Relaxed structures from a DFT study of interstitial H in amorphous In-Ga-Zn oxide (In:Ga:Zn = 2:3:1)

They can include metastable forms and reference structures, such as a clean host or a free molecule. Learned potentials proposed many of the starting structures, and made any amorphous part.

A periodic cell (Ga36HIn24O102Zn12, charge +1), relaxed in HSE06:
175
Lattice="13.0351 0 0 0 13.0351 0 0 0 13.0351" pbc="T T T"
O 2.365 10.078 0.012
O 4.295 7.335 0.108
O 11.281 6.834 0.172
Ga 5.54 3.346 0.3
O 3.521 0.879 0.375
O 6.84 4.611 0.491
Ga 3.61 5.645 0.541
Ga 0.101 6.111 0.532
O 5.138 10.12 0.584
O 8.469 10.245 0.853
O 8.471 0.04 0.963
O 12.537 4.289 0.984
In 6.791 11.54 0.972
O 11.943 9.717 1.134
O 8.071 7.515 1.233
In 0.627 10.989 1.181
Ga 12.072 1.164 1.434
O 1.954 5.563 1.358
Zn 9.777 6.586 1.37
O 0.804 1.681 1.471
O 9.605 4.698 1.486
Ga 4.508 8.646 1.513
In 10.07 11.567 1.6
O 11.943 12.417 1.807
Ga 4.334 1.091 2.023
O 5.464 2.578 1.978
In 6.57 6.172 1.981
Zn 7.25 1.315 2.088
In 1.23 3.631 2.075
O 4.619 5.459 2.061
O 5.828 12.981 2.059
O 12.921 6.842 2.446
O 2.983 8.575 2.518
O 11.05 2.148 2.619
O 5.918 8.148 2.594
In 11.183 4.233 2.753
In 11.659 8.457 2.777
In 8.255 9.066 2.813
O 2.921 2.777 2.925
In 1.844 6.974 3.083
O 7.273 10.924 3.096
O 1.37 11.227 3.074
Zn 4.446 3.97 3.213
O 9.863 7.435 3.196
O 10.156 10.122 3.198
O 8.139 2.365 3.37
O 9.613 12.841 3.495
O 3.764 0.271 3.565
O 0.026 4.106 3.689
O 7.33 5.486 3.724
Ga 9.729 1.604 3.782
Zn 5.352 12.056 3.875
In 2.67 9.962 4.135
H 11.455 12.604 4.054
Ga 2.717 1.536 4.307
Ga 8.222 11.971 4.288
O 12.472 9.376 4.375
O 4.631 10.349 4.401
O 0.988 0.955 4.548
Zn 7.181 3.657 4.458
Zn 5.698 8.739 4.482
Ga 0.745 12.198 4.519
O 10.226 4.804 4.617
O 2.372 5.596 4.558
In 8.828 6.402 4.707
O 11.891 12.199 4.83
O 5.277 3.681 4.868
O 7.716 8.615 4.866
Ga 10.983 10.482 4.94
O 6.808 12.918 4.966
Ga 0.698 4.985 5.114
O 1.992 8.232 5.128
O 10.334 1.979 5.501
O 9.196 11.006 5.552
O 1.881 11.288 5.695
O 5.231 7.331 5.761
O 12.901 6.421 5.926
O 2.869 2.268 5.972
Ga 9.884 3.687 6.073
In 3.252 6.865 6.139
Zn 0.757 1.99 6.21
O 8.054 3.782 6.234
In 0.02 8.546 6.179
Ga 4.216 3.499 6.285
Ga 8.036 9.773 6.291
O 0.502 3.876 6.546
Zn 10.999 0.597 6.676
O 8.269 6.755 6.701
O 11.565 10.028 6.651
O 6.548 10.772 6.734
Ga 6.302 12.663 6.719
O 4.479 12.841 6.811
Ga 3.117 11.587 7.016
O 3.399 4.95 7.137
Ga 6.415 6.998 7.118
O 12.708 0.939 7.373
O 10.796 4.478 7.506
Ga 12.096 5.809 7.475
O 5.037 2.754 7.741
O 11.238 7.407 7.748
O 7.09 0.869 7.805
O 3.684 9.994 7.806
In 7.082 3.147 7.921
Ga 9.469 7.509 7.888
O 8.937 9.325 7.863
Zn 10.377 10.806 7.918
O 9.881 12.645 7.863
O 0.913 8.678 8.02
In 1.718 4.169 8.213
O 6.03 5.587 8.213
O 3.458 7.261 8.229
Ga 5.489 10.118 8.168
O 6.316 8.478 8.292
In 3.778 1.246 8.374
O 2.544 12.584 8.446
O 9.159 2.377 8.548
Ga 8.669 0.623 8.694
O 1.873 2.184 8.666
O 0.281 5.511 8.852
Ga 0.321 1.259 9.043
Ga 4.261 5.707 8.953
Ga 2.592 8.752 8.95
O 5.89 11.559 9.201
In 10.656 3.45 9.325
In 12.655 9.292 9.48
O 8.822 7.036 9.553
Zn 7.684 8.814 9.614
O 11.264 10.777 9.672
O 3.014 4.539 9.82
O 7.132 3.769 9.887
O 12.259 2.376 9.996
O 1.739 10.135 10.027
Ga 2.167 11.903 10.076
O 0.561 12.843 10.133
In 7.13 5.798 10.327
O 8.156 0.339 10.507
O 4.015 1.699 10.488
Ga 0.595 6.396 10.464
O 12.136 7.532 10.53
O 1.941 7.676 10.507
O 5.041 6.135 10.608
Ga 6.966 11.846 10.598
O 8.019 10.334 10.82
O 10.992 4.586 10.946
O 4.208 9.302 10.878
Zn 7.286 2.274 11.013
Zn 9.918 10.504 11.023
Ga 3.1 3.228 11.109
In 10.356 6.561 11.122
O 6.801 7.901 11.284
O 3.472 12.147 11.338
Ga 4.945 7.756 11.417
In 12.332 12.023 11.462
O 12.834 9.943 11.659
O 10.104 8.71 11.84
Ga 1.559 8.991 11.809
Ga 4.649 0.572 11.873
O 1.557 2.5 11.888
In 12.537 3.404 11.927
O 0.596 5.255 11.865
O 8.591 5.77 11.895
O 5.953 12.181 12.099
O 8.783 2.705 12.196
Ga 3.991 10.589 12.205
O 10.445 11.972 12.248
O 5.963 1.875 12.34
In 9.552 0.844 12.406
O 3.957 4.073 12.624
Ga 11.908 8.581 12.64
In 8.148 8.694 12.562
O 11.531 1.591 12.732
O 0.836 12.495 12.808
Ga 1.71 1.047 13.023
Ga 8.631 4.311 13.027
O 0.625 7.833 12.956

A periodic cell (Ga36HIn24O102Zn12, charge +1), relaxed in r2SCAN:
175
Lattice="13.0351 0 0 0 13.0351 0 0 0 13.0351" pbc="T T T"
Ga 1.676 1.076 0.026
Ga 8.598 4.309 0.096
O 0.687 7.909 0.055
O 11.318 6.861 0.236
O 5.6 9.886 0.241
Ga 5.53 3.324 0.305
O 3.496 0.884 0.377
O 6.783 4.638 0.504
Ga 3.583 5.627 0.492
Ga 0.123 6.156 0.592
O 8.493 10.232 0.902
O 8.486 0.022 1.047
O 12.533 4.327 1.034
In 6.817 11.541 0.988
Ga 4.347 8.776 1.198
O 11.673 9.702 1.246
In 0.327 11.095 1.212
Zn 9.733 6.636 1.339
O 8.017 7.545 1.292
O 1.941 5.585 1.367
Ga 12.016 1.238 1.479
O 0.764 1.696 1.521
O 9.572 4.746 1.573
In 10.103 11.412 1.552
O 11.827 12.487 1.835
Ga 4.282 1.092 2.044
O 5.459 2.56 1.995
In 6.433 6.271 1.984
Zn 7.206 1.307 2.09
In 1.231 3.649 2.118
O 4.518 5.46 2.073
O 5.78 12.955 2.061
O 2.909 8.714 2.394
O 5.697 8.23 2.494
O 12.937 6.849 2.559
O 10.993 2.212 2.661
In 11.196 4.311 2.792
O 2.918 2.721 2.917
In 11.627 8.432 2.9
In 8.249 9.075 2.877
In 1.934 7.036 3.052
O 7.29 10.961 3.146
O 1.198 11.297 3.065
Zn 4.427 3.955 3.205
O 9.828 7.43 3.225
O 8.074 2.344 3.402
O 10.091 10.184 3.374
O 3.729 0.24 3.591
O 7.234 5.501 3.707
O 9.658 12.9 3.713
O 0.028 4.082 3.765
Ga 9.703 1.743 3.872
Zn 5.373 12.106 3.936
In 2.662 10.109 4.001
H 10.547 12.618 4.112
Ga 2.631 1.482 4.317
Zn 5.605 8.749 4.397
O 12.451 9.469 4.446
O 4.611 10.415 4.445
Ga 8.224 11.893 4.424
Zn 7.121 3.673 4.453
O 0.887 0.955 4.565
O 2.355 5.641 4.575
Ga 0.518 12.198 4.585
O 10.212 4.791 4.661
In 8.776 6.352 4.696
O 5.228 3.648 4.869
O 7.632 8.611 4.897
O 2.109 8.3 5.042
Ga 0.659 5.103 5.12
Ga 10.984 10.479 5.138
O 11.746 12.203 5.07
O 6.834 12.897 5.055
O 10.328 2.005 5.584
O 5.244 7.316 5.705
O 9.174 10.959 5.74
O 1.791 11.255 5.679
O 12.848 6.553 5.936
O 2.745 2.311 5.951
Zn 0.644 2.124 6.146
In 0.287 8.664 6.11
Ga 9.857 3.702 6.162
O 8.017 3.824 6.213
In 3.276 6.89 6.156
Ga 4.146 3.481 6.276
Ga 7.944 9.692 6.396
Zn 11.098 0.455 6.567
O 0.404 4.027 6.602
O 8.295 6.744 6.707
O 6.493 10.737 6.824
Ga 6.274 12.621 6.82
O 4.443 12.846 6.777
O 11.619 9.907 6.892
Ga 3.093 11.558 6.966
O 3.36 4.946 7.141
Ga 6.41 6.954 7.074
O 12.682 1.084 7.381
O 10.75 4.596 7.55
Ga 12.155 5.821 7.5
O 4.972 2.74 7.737
O 7.081 0.891 7.835
O 3.649 9.983 7.806
In 7.003 3.245 7.921
Ga 9.451 7.443 7.944
O 8.961 9.286 7.941
O 1.009 8.591 8.029
Zn 10.296 10.848 8.008
O 9.976 12.701 7.958
O 6.025 5.475 8.085
O 11.244 7.365 8.055
O 3.515 7.261 8.246
O 6.373 8.445 8.234
In 1.688 4.187 8.257
Ga 5.427 10.056 8.31
In 3.743 1.206 8.386
O 2.492 12.544 8.407
O 9.138 2.479 8.501
Ga 8.7 0.713 8.662
O 1.882 2.21 8.739
O 0.312 5.606 8.923
Ga 4.28 5.644 8.896
Ga 2.643 8.751 9.044
In 12.322 9.012 9.049
Ga 0.309 1.299 9.052
O 5.868 11.623 9.187
In 10.649 3.499 9.349
O 8.826 6.971 9.607
Zn 7.677 8.771 9.636
O 2.992 4.568 9.848
O 11.309 10.661 9.781
O 7.101 3.753 9.934
O 12.258 2.422 10.026
Ga 2.147 11.862 10.056
O 0.571 12.866 10.118
O 1.744 10.089 10.154
In 7.182 5.755 10.449
O 8.187 0.388 10.51
O 4.013 1.713 10.49
O 5.083 6.055 10.532
Ga 0.692 6.475 10.541
O 4.505 9.304 10.455
Ga 7.01 11.908 10.545
O 2.129 7.649 10.633
O 12.243 7.686 10.712
O 7.987 10.344 10.815
Zn 7.277 2.257 11.045
O 11.012 4.644 10.971
Ga 3.073 3.223 11.099
Zn 9.888 10.461 11.085
In 10.384 6.611 11.19
O 6.803 7.829 11.242
O 3.517 12.122 11.248
Ga 4.913 7.703 11.269
In 12.353 11.965 11.394
Ga 4.605 0.572 11.865
O 1.533 2.533 11.924
O 0.613 5.312 11.922
O 10.049 8.697 11.92
Ga 1.661 9.046 11.894
Ga 4.404 10.586 11.875
In 12.538 3.452 11.959
O 8.635 5.778 12.011
O 5.921 12.149 12.046
O 0.004 10.133 12.174
O 8.734 2.703 12.285
O 10.456 11.961 12.25
O 5.964 1.823 12.376
In 9.56 0.844 12.459
O 3.94 4.035 12.626
In 7.974 8.742 12.612
Ga 11.943 8.617 12.687
O 11.505 1.659 12.773
O 0.849 12.521 12.821
O 3.043 9.769 12.904
O 4.32 7.259 13.009

A periodic cell (Ga36HIn24O102Zn12, charge +1), relaxed in HSE06:
175
Lattice="13.0351 0 0 0 13.0351 0 0 0 13.0351" pbc="T T T"
Ga 1.671 1.083 0.024
O 0.667 7.893 0.014
Ga 8.594 4.304 0.109
O 11.305 6.864 0.233
Ga 5.525 3.34 0.303
O 5.536 9.937 0.294
O 3.491 0.878 0.368
O 6.788 4.641 0.518
Ga 3.58 5.63 0.498
Ga 0.112 6.158 0.588
O 8.496 10.238 0.882
O 8.508 0.009 1.042
O 12.528 4.336 1.037
In 6.816 11.532 0.983
Ga 4.318 8.774 1.21
O 11.687 9.712 1.238
In 0.312 11.12 1.216
O 8.022 7.56 1.321
O 1.939 5.589 1.369
Zn 9.734 6.63 1.361
Ga 12.009 1.252 1.476
O 0.753 1.717 1.508
In 10.096 11.421 1.541
O 9.583 4.742 1.574
O 11.807 12.501 1.815
Ga 4.304 1.068 2.015
O 5.45 2.547 1.976
O 4.539 5.429 2.05
In 6.431 6.272 1.997
Zn 7.22 1.304 2.094
In 1.215 3.664 2.118
O 5.803 12.949 2.061
O 2.883 8.706 2.409
O 12.94 6.883 2.535
O 5.656 8.193 2.482
O 10.998 2.212 2.681
In 11.188 4.299 2.796
O 2.889 2.75 2.92
In 11.637 8.451 2.887
In 8.289 9.089 2.881
In 1.914 7.037 3.051
O 7.318 10.951 3.13
O 1.178 11.279 3.072
Zn 4.426 3.933 3.196
O 9.85 7.447 3.236
O 8.077 2.337 3.416
O 10.109 10.199 3.352
O 3.732 0.261 3.565
O 0.018 4.13 3.749
O 7.258 5.51 3.704
O 9.655 12.904 3.74
Ga 9.704 1.741 3.886
Zn 5.358 12.111 3.94
In 2.647 10.098 4.009
H 10.539 12.615 4.122
Ga 2.634 1.496 4.295
Zn 5.607 8.748 4.372
O 4.598 10.409 4.396
Ga 8.22 11.885 4.422
Zn 7.132 3.685 4.47
O 12.434 9.441 4.459
O 0.906 0.951 4.578
O 2.34 5.67 4.576
Ga 0.531 12.202 4.593
O 10.197 4.801 4.657
In 8.783 6.372 4.689
O 5.233 3.673 4.864
O 7.641 8.613 4.877
Ga 0.664 5.096 5.13
O 2.099 8.307 5.064
Ga 10.993 10.479 5.138
O 11.761 12.194 5.076
O 6.828 12.869 5.062
O 10.326 2.014 5.592
O 5.238 7.339 5.713
O 9.177 10.938 5.719
O 1.816 11.272 5.673
O 2.783 2.299 5.936
O 12.848 6.537 5.954
In 3.282 6.891 6.146
In 0.272 8.637 6.111
Zn 0.703 2.098 6.193
Ga 9.858 3.711 6.154
O 8.023 3.81 6.24
Ga 4.163 3.485 6.274
Ga 7.946 9.685 6.384
Zn 11.108 0.462 6.572
O 0.44 4.014 6.599
O 8.284 6.756 6.694
O 6.492 10.721 6.81
Ga 6.281 12.61 6.832
O 4.454 12.835 6.8
O 11.607 9.887 6.887
Ga 3.094 11.563 6.98
O 3.363 4.947 7.126
Ga 6.401 6.959 7.077
O 12.69 1.076 7.4
O 10.773 4.563 7.547
Ga 12.15 5.812 7.51
O 4.989 2.728 7.723
O 7.098 0.884 7.828
O 3.647 9.992 7.825
In 7.01 3.231 7.935
O 8.948 9.279 7.931
O 9.965 12.697 7.943
O 11.215 7.345 8.043
Ga 9.423 7.442 7.95
O 0.975 8.615 8.03
Zn 10.294 10.845 7.999
O 6.005 5.479 8.066
O 3.484 7.259 8.232
In 1.706 4.206 8.254
O 6.361 8.44 8.251
Ga 5.43 10.056 8.301
In 3.74 1.222 8.376
O 2.504 12.558 8.414
O 9.133 2.47 8.562
Ga 8.704 0.703 8.672
O 1.877 2.22 8.697
O 0.314 5.598 8.92
Ga 4.285 5.664 8.894
Ga 2.611 8.747 9.03
In 12.276 8.982 9.029
Ga 0.323 1.298 9.065
O 5.909 11.608 9.172
In 10.676 3.478 9.339
O 8.815 6.967 9.616
Zn 7.66 8.768 9.655
O 3.019 4.558 9.834
O 11.308 10.64 9.769
O 7.095 3.768 9.933
O 12.268 2.414 10.037
Ga 2.169 11.864 10.055
O 0.588 12.862 10.124
O 1.775 10.097 10.157
O 8.191 0.377 10.512
O 3.99 1.702 10.48
In 7.188 5.756 10.465
O 5.106 6.09 10.516
Ga 0.669 6.475 10.542
O 4.528 9.311 10.501
O 2.093 7.654 10.61
Ga 7.012 11.898 10.556
O 12.214 7.666 10.688
O 7.995 10.339 10.82
Zn 7.29 2.264 11.044
O 11.007 4.63 10.954
Ga 3.081 3.225 11.1
Zn 9.891 10.473 11.088
In 10.387 6.59 11.2
Ga 4.938 7.715 11.296
O 6.823 7.828 11.291
O 3.528 12.119 11.259
In 12.372 11.936 11.373
Ga 4.608 0.575 11.857
O 1.537 2.537 11.92
O 0.591 5.309 11.917
O 10.064 8.697 11.912
Ga 1.653 9.044 11.879
Ga 4.373 10.579 11.907
In 12.534 3.455 11.96
O 8.642 5.766 12.015
O 5.937 12.167 12.051
O 0.003 10.127 12.167
O 10.482 11.986 12.22
O 5.937 1.855 12.348
O 8.712 2.687 12.324
In 9.568 0.845 12.459
O 3.943 4.052 12.614
In 8.033 8.719 12.623
Ga 11.941 8.616 12.684
O 11.48 1.699 12.79
O 0.827 12.533 12.829
O 3.005 9.76 12.914
O 4.297 7.265 13.01

A periodic cell (Ga36HIn24O102Zn12, charge +1), relaxed in r2SCAN:
175
Lattice="13.0351 0 0 0 13.0351 0 0 0 13.0351" pbc="T T T"
Ga 8.635 4.3 0.016
O 0.658 7.869 0.032
O 4.299 7.342 0.101
O 11.3 6.809 0.23
Ga 5.523 3.354 0.284
O 3.523 0.905 0.386
O 6.834 4.607 0.517
Ga 3.6 5.657 0.536
O 5.237 10.071 0.503
Ga 0.117 6.121 0.589
O 8.286 0.307 0.939
O 8.507 10.334 0.916
O 12.529 4.287 1.03
In 6.746 11.563 1.045
In 0.683 10.937 1.076
O 8.083 7.54 1.285
O 11.822 9.6 1.311
O 1.954 5.56 1.386
Zn 9.779 6.577 1.402
Ga 12.095 1.105 1.457
O 0.815 1.663 1.498
O 9.576 4.683 1.532
Ga 4.523 8.668 1.485
In 10.361 11.186 1.616
O 12.03 12.341 1.716
H 8.802 0.129 1.786
O 5.393 2.63 1.993
In 6.555 6.179 2.011
Ga 4.227 1.134 2.079
In 1.223 3.617 2.117
O 4.573 5.51 2.101
O 5.761 13.023 2.115
Zn 7.042 1.49 2.206
O 2.994 8.655 2.483
O 11.035 2.075 2.616
O 12.957 6.795 2.565
O 5.902 8.169 2.633
In 11.164 4.17 2.78
In 8.204 9.025 2.907
O 2.923 2.74 2.958
In 11.646 8.348 2.981
O 1.306 11.293 3.037
In 1.933 7.006 3.073
O 7.174 10.882 3.131
Zn 4.404 4.014 3.246
O 9.403 12.811 3.184
O 9.834 7.336 3.275
O 8.157 2.369 3.421
O 10.102 10.029 3.39
O 3.713 0.264 3.628
Ga 9.736 1.506 3.792
O 0.012 4.031 3.763
O 7.281 5.461 3.767
Zn 5.322 12.103 3.935
In 2.654 10.08 4.074
Ga 8.195 11.937 4.263
Ga 2.647 1.512 4.379
O 12.522 9.509 4.404
Zn 7.159 3.628 4.501
Zn 5.664 8.794 4.533
O 4.61 10.402 4.481
Ga 0.561 12.202 4.526
O 0.907 0.975 4.562
O 2.349 5.616 4.593
O 10.248 4.7 4.66
In 8.833 6.269 4.781
O 5.249 3.629 4.876
O 7.664 8.65 4.956
O 6.819 12.937 4.974
Ga 0.626 5.099 5.091
O 2.079 8.27 5.076
Ga 11.008 10.555 5.067
O 11.839 12.207 5.077
O 10.273 1.861 5.523
O 9.181 11.104 5.627
O 1.82 11.291 5.691
O 5.247 7.33 5.767
O 12.781 6.536 5.9
O 2.762 2.331 6.013
Zn 0.596 2.139 6.113
Ga 9.877 3.575 6.123
In 0.216 8.647 6.107
O 8.047 3.821 6.249
In 3.268 6.894 6.182
Ga 4.179 3.497 6.299
Ga 8.027 9.824 6.345
Zn 11.139 0.372 6.517
O 0.421 4.037 6.586
Ga 6.293 12.688 6.735
O 8.291 6.751 6.751
O 11.539 9.863 6.808
O 6.526 10.801 6.784
O 4.459 12.865 6.797
Ga 3.09 11.592 6.992
Ga 6.421 7.017 7.138
O 3.407 4.97 7.161
O 12.629 1.174 7.391
O 10.766 4.504 7.513
Ga 12.123 5.783 7.48
O 7.102 0.891 7.812
O 5.006 2.756 7.756
O 3.664 10.015 7.835
O 8.94 9.353 7.916
In 7.043 3.223 7.955
Ga 9.444 7.524 7.951
O 0.989 8.594 8.005
Zn 10.344 10.853 7.993
O 10.006 12.697 7.961
O 11.232 7.344 8.058
In 1.716 4.186 8.229
O 6.048 5.571 8.206
Ga 5.464 10.14 8.226
O 3.498 7.292 8.271
O 6.317 8.494 8.317
In 3.755 1.235 8.407
O 2.514 12.576 8.443
O 9.118 2.453 8.544
Ga 8.708 0.672 8.66
O 1.884 2.228 8.797
O 0.3 5.571 8.893
Ga 0.298 1.313 9.05
Ga 4.275 5.713 8.965
Ga 2.616 8.776 9.044
In 12.344 8.999 9.093
O 5.887 11.601 9.238
In 10.651 3.476 9.348
O 8.797 7.076 9.623
Zn 7.642 8.83 9.675
O 11.307 10.655 9.743
O 2.998 4.594 9.849
O 7.069 3.785 9.951
O 12.229 2.384 10.062
O 1.68 10.118 10.102
Ga 2.119 11.891 10.082
O 0.51 12.84 10.066
In 7.143 5.812 10.404
O 8.188 0.373 10.513
O 4.042 1.73 10.512
Ga 0.654 6.42 10.522
O 5.051 6.133 10.623
O 2.032 7.659 10.596
Ga 6.989 11.886 10.619
O 12.215 7.627 10.693
O 4.28 9.329 10.757
O 8.018 10.351 10.87
Zn 7.293 2.265 11.023
O 11.024 4.642 10.956
Ga 3.082 3.243 11.094
Zn 9.924 10.48 11.055
In 10.373 6.597 11.171
O 6.791 7.913 11.342
O 3.502 12.161 11.284
Ga 4.922 7.768 11.401
In 12.332 12.031 11.453
Ga 1.52 9.038 11.81
Ga 4.652 0.585 11.888
O 1.553 2.543 11.913
O 0.618 5.279 11.922
O 10.101 8.718 11.928
In 12.54 3.425 11.961
O 8.609 5.792 11.964
O 8.842 2.741 12.135
O 12.894 10.1 12.08
Ga 4.061 10.597 12.125
O 5.965 12.196 12.131
O 10.42 11.962 12.283
In 9.601 0.867 12.364
O 5.992 1.868 12.376
O 3.947 4.087 12.626
In 8.114 8.76 12.627
Ga 11.921 8.576 12.723
O 0.919 12.517 12.732
O 11.564 1.575 12.754
Ga 1.713 1.073 13.019
O 2.497 10.042 13.029

A periodic cell (Ga36HIn24O102Zn12, charge +1), relaxed in HSE06:
175
Lattice="13.0351 0 0 0 13.0351 0 0 0 13.0351" pbc="T T T"
Ga 8.627 4.296 0.026
O 2.443 10.048 0.012
O 4.303 7.345 0.124
O 11.282 6.816 0.228
Ga 5.521 3.368 0.29
O 3.513 0.903 0.38
O 6.838 4.606 0.548
O 5.193 10.107 0.548
Ga 3.604 5.662 0.553
Ga 0.105 6.128 0.583
O 8.312 0.306 0.946
O 8.519 10.357 0.891
O 12.528 4.303 1.032
In 6.749 11.56 1.04
In 0.666 10.959 1.078
O 8.086 7.56 1.3
O 11.824 9.615 1.297
O 1.956 5.567 1.388
Zn 9.772 6.576 1.415
Ga 12.087 1.121 1.452
O 0.804 1.684 1.487
O 9.59 4.683 1.526
Ga 4.521 8.67 1.507
In 10.357 11.189 1.622
O 12.003 12.356 1.698
H 8.815 0.13 1.793
O 5.387 2.614 1.983
In 6.558 6.184 2.025
Ga 4.246 1.113 2.053
In 1.211 3.632 2.114
O 4.593 5.492 2.096
O 5.777 13.016 2.112
Zn 7.052 1.491 2.207
O 12.964 6.834 2.537
O 2.994 8.638 2.504
O 11.04 2.078 2.636
O 5.901 8.155 2.631
In 11.159 4.161 2.777
In 8.219 9.028 2.916
O 2.9 2.767 2.953
In 11.651 8.364 2.961
O 1.285 11.271 3.045
In 1.919 7.006 3.072
O 7.198 10.872 3.109
Zn 4.403 3.996 3.242
O 9.4 12.815 3.194
O 9.852 7.348 3.283
O 8.154 2.365 3.436
O 10.109 10.031 3.375
O 3.713 0.281 3.602
O 0.006 4.079 3.743
Ga 9.732 1.505 3.797
O 7.31 5.473 3.764
Zn 5.309 12.106 3.931
In 2.643 10.07 4.079
Ga 2.646 1.526 4.349
Ga 8.194 11.927 4.256
O 12.505 9.479 4.413
O 4.599 10.395 4.437
Zn 7.17 3.643 4.517
Zn 5.664 8.794 4.523
Ga 0.576 12.202 4.539
O 0.923 0.969 4.577
O 2.338 5.644 4.595
O 10.238 4.7 4.654
In 8.85 6.279 4.772
O 5.257 3.66 4.877
O 7.662 8.662 4.948
O 6.815 12.91 4.971
Ga 0.636 5.089 5.101
O 2.074 8.277 5.097
Ga 11.013 10.545 5.069
O 11.859 12.184 5.094
O 10.274 1.86 5.523
O 9.181 11.086 5.61
O 1.849 11.305 5.685
O 5.236 7.346 5.777
O 12.789 6.52 5.916
O 2.794 2.326 5.987
Ga 9.884 3.572 6.111
In 0.205 8.622 6.103
Zn 0.664 2.113 6.166
In 3.27 6.892 6.177
Ga 4.193 3.501 6.298
O 8.058 3.795 6.272
Ga 8.024 9.823 6.343
Zn 11.154 0.377 6.518
O 0.458 4.026 6.587
O 8.278 6.755 6.728
Ga 6.3 12.684 6.734
O 11.524 9.831 6.799
O 6.529 10.802 6.789
O 4.471 12.861 6.812
Ga 3.098 11.599 7.002
Ga 6.412 7.028 7.139
O 3.413 4.971 7.153
O 12.644 1.159 7.408
O 10.793 4.465 7.505
Ga 12.122 5.767 7.482
O 5.029 2.737 7.737
O 7.13 0.876 7.802
O 3.662 10.024 7.846
Ga 9.414 7.512 7.948
O 8.934 9.339 7.904
O 10.005 12.686 7.946
In 7.064 3.168 7.959
O 11.199 7.312 8.035
O 0.947 8.63 8.007
Zn 10.343 10.845 7.98
In 1.734 4.208 8.234
O 6.034 5.605 8.222
Ga 5.462 10.147 8.227
O 3.459 7.291 8.262
O 6.315 8.505 8.318
In 3.76 1.25 8.404
O 2.54 12.589 8.45
O 9.126 2.433 8.599
Ga 8.723 0.654 8.674
O 1.887 2.238 8.745
O 0.302 5.567 8.89
Ga 4.274 5.742 8.976
Ga 2.575 8.777 9.028
Ga 0.317 1.315 9.06
In 12.274 8.948 9.059
In 10.679 3.457 9.336
O 5.898 11.587 9.251
O 8.783 7.062 9.62
Zn 7.629 8.821 9.692
O 11.301 10.622 9.724
O 3.024 4.583 9.843
O 7.063 3.78 9.928
O 12.25 2.387 10.067
O 1.727 10.133 10.116
Ga 2.155 11.898 10.083
O 0.543 12.845 10.075
In 7.137 5.799 10.384
O 8.19 0.362 10.511
O 4.021 1.719 10.509
Ga 0.622 6.424 10.524
O 5.063 6.157 10.628
O 1.985 7.671 10.574
Ga 6.991 11.88 10.631
O 12.17 7.601 10.666
O 4.282 9.322 10.822
O 11.014 4.628 10.941
O 8.022 10.348 10.868
Zn 7.299 2.27 11.023
Ga 3.095 3.247 11.105
Zn 9.925 10.489 11.058
In 10.356 6.573 11.183
O 3.511 12.155 11.315
Ga 4.949 7.773 11.438
O 6.809 7.916 11.374
In 12.354 11.995 11.411
Ga 1.503 9.047 11.796
Ga 4.654 0.585 11.889
O 1.558 2.551 11.911
O 0.594 5.279 11.917
O 8.594 5.765 11.948
O 10.098 8.715 11.922
In 12.534 3.433 11.963
O 12.88 10.089 12.057
O 5.993 12.223 12.145
O 8.815 2.727 12.17
Ga 4.017 10.584 12.165
O 10.45 12.001 12.224
In 9.61 0.874 12.368
O 5.965 1.898 12.354
O 3.953 4.105 12.627
In 8.136 8.764 12.636
Ga 11.907 8.576 12.714
O 0.884 12.533 12.743
O 11.536 1.633 12.778
Ga 1.703 1.081 13.017
O 0.631 7.859 13.025
